Relaxed structures: Fm-3m Au(100) on Pbcn MgTe2O5(010)

10 cells of Au(100) on 2 of MgTe2O5(010), with [011] along [001]; the film is strained by +2.1% and −0.7% in the plane and −1.3% along its normal. The learned potential PET-MAD placed the film on the substrate, for up to three pairs of terminations. DFT then relaxed up to 6 Å on each side of the interface, with the rest of the substrate held and the rest of the film rigid, and the same atoms of each slab alone.

The interface (Au60Mg16O80Te32), relaxed in r2SCAN+rVV10:
188
Lattice="5.9394 0 0 0 14.4342 0 0 0 46.08" pbc="T T F"
O 0.073 1.145 6.783
O 1.482 3.613 6.834
O 2.891 6.09 6.787
O 0.073 8.362 6.783
O 1.482 10.83 6.834
O 2.891 13.307 6.787
Mg 4.453 0.008 7.138
Mg 4.453 7.225 7.138
Te 0.037 2.694 7.8
Te 2.926 4.534 7.793
Te 0.037 9.911 7.8
Te 2.926 11.751 7.793
O 3.909 1.411 8.407
O 4.997 5.818 8.402
O 3.909 8.628 8.407
O 4.997 13.036 8.402
O 1.053 2.221 9.333
O 1.913 4.995 9.333
O 1.053 9.438 9.333
O 1.913 12.212 9.333
Te 2.944 0.961 9.948
Te 0.027 6.255 9.946
Te 2.944 8.178 9.948
Te 0.027 13.472 9.946
O 4.457 0.005 10.875
O 3.236 2.546 10.886
Mg 1.484 3.606 10.94
O 5.671 4.669 10.882
O 4.457 7.222 10.875
O 3.236 9.764 10.886
Mg 1.484 10.823 10.94
O 5.671 11.886 10.882
O 1.485 0 12.226
Mg 4.455 3.609 12.173
O 1.485 7.217 12.226
Mg 4.455 10.826 12.173
O 0.295 2.534 12.273
O 2.674 4.683 12.273
O 0.295 9.751 12.273
O 2.674 11.9 12.273
Te 0.035 0.96 13.216
Te 2.935 6.257 13.216
Te 0.035 8.177 13.216
Te 2.935 13.474 13.216
O 4.059 2.232 13.741
O 4.85 4.985 13.741
O 4.059 9.449 13.741
O 4.85 12.202 13.741
O 1.09 1.376 14.703
O 1.88 5.841 14.703
O 1.09 8.594 14.703
O 1.88 13.058 14.703
Te 3.004 2.648 15.228
Te 5.905 4.569 15.228
Te 3.004 9.865 15.228
Te 5.905 11.786 15.228
O 3.265 1.075 16.171
O 4.455 3.609 16.218
O 5.644 6.142 16.171
O 3.265 8.292 16.171
O 4.455 10.826 16.218
O 5.644 13.359 16.171
Mg 1.485 0 16.271
Mg 1.485 7.217 16.271
Mg 4.455 0 17.466
O 1.485 3.609 17.52
Mg 4.455 7.217 17.466
O 1.485 10.826 17.52
O 0.295 1.075 17.566
O 2.674 6.142 17.566
O 0.295 8.292 17.566
O 2.674 13.359 17.566
Te 0.035 2.648 18.509
Te 2.935 4.569 18.509
Te 0.035 9.865 18.509
Te 2.935 11.786 18.509
O 4.059 1.376 19.034
O 4.85 5.841 19.034
O 4.059 8.594 19.034
O 4.85 13.058 19.034
O 1.09 2.232 19.996
O 1.88 4.985 19.996
O 1.09 9.449 19.996
O 1.88 12.202 19.996
Te 3.004 0.96 20.521
Te 5.905 6.257 20.521
Te 3.004 8.177 20.521
Te 5.905 13.474 20.521
O 4.455 0 21.511
O 3.265 2.534 21.464
O 5.644 4.683 21.464
O 4.455 7.217 21.511
O 3.265 9.751 21.464
O 5.644 11.9 21.464
Mg 1.485 3.609 21.564
Mg 1.485 10.826 21.564
O 0.276 2.529 22.848
Mg 4.455 3.609 22.786
Mg 4.455 10.823 22.776
O 2.681 4.68 22.894
O 1.482 7.213 22.893
O 0.281 9.747 22.871
O 2.689 11.9 22.851
O 1.478 14.427 22.864
Te 5.936 0.961 23.798
Te 2.978 6.258 23.825
Te 5.935 8.177 23.816
Te 2.984 13.471 23.793
O 4.004 2.25 24.342
O 4.899 12.192 24.318
O 4.92 4.974 24.375
O 3.994 9.472 24.381
O 1.001 1.428 25.309
O 0.977 8.624 25.346
O 2.009 13.008 25.321
O 2.013 5.847 25.374
Te 3.006 2.647 25.884
Te 5.927 4.551 25.907
Te 2.947 9.953 25.864
Te 5.869 11.813 25.888
Mg 1.494 -0.001 26.638
Mg 1.483 7.253 26.731
O 5.679 13.458 26.697
O 3.217 1.028 26.754
O 4.485 3.569 26.827
O 5.701 6.147 26.828
O 4.359 10.953 26.821
O 3.159 8.407 26.879
Au 4.276 0.216 29.142
Au 4.301 8.834 29.149
Au 1.275 11.756 29.134
Au 1.353 3.087 29.157
Au 4.331 3.088 29.232
Au 1.385 5.96 29.231
Au 4.268 5.977 29.164
Au 1.243 8.877 29.182
Au 4.193 11.786 29.185
Au 1.288 0.221 29.316
Au 5.712 10.314 31.147
Au 2.83 1.662 31.2
Au 5.749 1.668 31.21
Au 2.831 4.532 31.194
Au 5.784 4.548 31.19
Au 2.808 7.444 31.173
Au 5.751 7.416 31.169
Au 2.769 10.3 31.157
Au 2.789 13.182 31.188
Au 5.707 13.177 31.174
Au 1.301 0.2 33.173
Au 4.272 0.201 33.213
Au 1.317 3.097 33.198
Au 4.284 3.104 33.219
Au 1.315 5.992 33.184
Au 4.28 5.992 33.203
Au 1.293 8.875 33.179
Au 4.27 8.872 33.193
Au 1.283 11.748 33.176
Au 4.258 11.743 33.204
Au 2.787 1.652 35.215
Au 5.757 1.652 35.215
Au 2.787 4.538 35.215
Au 5.757 4.538 35.215
Au 2.787 7.425 35.215
Au 5.757 7.425 35.215
Au 2.787 10.312 35.215
Au 5.757 10.312 35.215
Au 2.787 13.199 35.215
Au 5.757 13.199 35.215
Au 1.299 0.2 37.255
Au 4.269 0.2 37.255
Au 1.299 3.087 37.255
Au 4.269 3.087 37.255
Au 1.299 5.974 37.255
Au 4.269 5.974 37.255
Au 1.299 8.861 37.255
Au 4.269 8.861 37.255
Au 1.299 11.748 37.255
Au 4.269 11.748 37.255
Au 2.785 1.645 39.263
Au 5.755 1.645 39.263
Au 2.785 4.532 39.263
Au 5.755 4.532 39.263
Au 2.785 7.419 39.263
Au 5.755 7.419 39.263
Au 2.785 10.306 39.263
Au 5.755 10.306 39.263
Au 2.785 13.192 39.263
Au 5.755 13.192 39.263

The strained slab of Fm-3m Au(100) alone (Au60), relaxed in r2SCAN+rVV10:
60
Lattice="5.9394 0 0 0 14.4342 0 0 0 24" pbc="T T F"
Au 1.302 0.213 6.989
Au 4.272 0.213 6.989
Au 1.302 3.1 6.989
Au 4.273 3.1 6.989
Au 1.303 5.987 6.989
Au 4.272 5.987 6.989
Au 1.304 8.874 6.989
Au 4.27 8.873 6.989
Au 1.302 11.761 6.989
Au 4.272 11.761 6.989
Au 2.786 1.657 8.979
Au 5.756 1.657 8.979
Au 2.786 4.543 8.979
Au 5.755 4.544 8.979
Au 2.786 7.43 8.98
Au 5.756 7.431 8.978
Au 2.786 10.318 8.98
Au 5.755 10.317 8.978
Au 2.786 13.204 8.979
Au 5.756 13.204 8.979
Au 1.299 0.215 10.992
Au 4.269 0.215 10.992
Au 1.299 3.102 10.992
Au 4.268 3.101 10.992
Au 1.299 5.989 10.992
Au 4.269 5.988 10.992
Au 1.299 8.875 10.992
Au 4.269 8.875 10.992
Au 1.299 11.762 10.992
Au 4.269 11.762 10.992
Au 2.782 1.658 13.015
Au 5.752 1.658 13.015
Au 2.782 4.545 13.015
Au 5.752 4.545 13.015
Au 2.782 7.432 13.015
Au 5.752 7.432 13.015
Au 2.782 10.319 13.015
Au 5.752 10.319 13.015
Au 2.782 13.206 13.015
Au 5.752 13.206 13.015
Au 1.295 0.207 15.055
Au 4.264 0.207 15.055
Au 1.295 3.093 15.055
Au 4.264 3.093 15.055
Au 1.295 5.98 15.055
Au 4.264 5.98 15.055
Au 1.295 8.867 15.055
Au 4.264 8.867 15.055
Au 1.295 11.754 15.055
Au 4.264 11.754 15.055
Au 2.78 1.652 17.063
Au 5.75 1.652 17.063
Au 2.78 4.538 17.063
Au 5.75 4.538 17.063
Au 2.78 7.425 17.063
Au 5.75 7.425 17.063
Au 2.78 10.312 17.063
Au 5.75 10.312 17.063
Au 2.78 13.199 17.063
Au 5.75 13.199 17.063
